Relaxed crystal structures

Mo5SiB2 (I4/mcm), relaxed in PBE:
{"group": "I4/mcm", "cell": {"a": 6.048, "c": 11.111}, "sites": [["Mo", "4c", 0, 0, 0], ["Mo", "16l", 0.164, 0.664, 0.1391], ["Si", "4a", 0, 0, 0.25], ["B", "8h", 0.3786, 0.8786, 0]]}

Ta2MoB2 (P4/mbm), relaxed in PBE:
{"group": "P4/mbm", "cell": {"a": 6.108, "c": 3.282}, "sites": [["Mo", "2a", 0, 0, 0], ["Ta", "4h", 0.1783, 0.6783, 0.5], ["B", "4g", 0.3907, 0.8907, 0]]}

Ta2MoB2 (Cmmm), no spin, relaxed in PBE:
{"group": "Cmmm", "cell": {"a": 8.7, "b": 8.71, "c": 3.244}, "sites": [["Ta", "4e", 0.25, 0.25, 0], ["Ta", "4j", 0, 0.1763, 0.5], ["Mo", "4h", 0.3276, 0, 0.5], ["B", "4g", 0.1115, 0, 0], ["B", "4i", 0, 0.3922, 0]]}

Ta3MoB4 (Pmm2), relaxed in PBE:
{"group": "Pmm2", "cell": {"a": 3.274, "b": 3.144, "c": 8.637}, "sites": [["Mo", "1a", 0, 0, 0.143], ["Ta", "1b", 0, 0.5, 0.8545], ["Ta", "1c", 0.5, 0, 0.6419], ["Ta", "1d", 0.5, 0.5, 0.3485], ["B", "1a", 0, 0, 0.4356], ["B", "1b", 0, 0.5, 0.5555], ["B", "1c", 0.5, 0, 0.9401], ["B", "1d", 0.5, 0.5, 0.0587]]}

Ta5MoB4 (P4/m), relaxed in PBE:
{"group": "P4/m", "cell": {"a": 6.163, "c": 3.284}, "sites": [["Mo", "1a", 0, 0, 0], ["Ta", "1c", 0.5, 0.5, 0], ["Ta", "4k", 0.1752, 0.6802, 0.5], ["B", "4j", 0.3913, 0.8905, 0]]}

Ta2Si (I4/mcm), no spin, relaxed in PBE:
{"group": "I4/mcm", "cell": {"a": 6.193, "c": 5.082}, "sites": [["Ta", "8h", 0.1633, 0.6633, 0], ["Si", "4a", 0, 0, 0.25]]}

Ta3MoB2 (Fmm2), relaxed in PBE:
{"group": "Fmm2", "cell": {"a": 4.894, "b": 8.089, "c": 8.091}, "sites": [["Mo", "4a", 0, 0, 0.168], ["Ta", "4a", 0, 0, 0.83], ["Ta", "8c", 0, 0.3305, -0.0031], ["B", "8b", 0.25, 0.25, 0.2468]]}

Ta5MoB4 (Pmmm), relaxed in PBE:
{"group": "Pmmm", "cell": {"a": 3.292, "b": 3.176, "c": 12.021}, "sites": [["Mo", "1a", 0, 0, 0], ["Ta", "2t", 0.5, 0.5, 0.137], ["B", "2q", 0, 0, 0.2041], ["B", "2r", 0, 0.5, 0.289], ["Ta", "2s", 0.5, 0, 0.3543], ["Ta", "1g", 0, 0.5, 0.5]]}
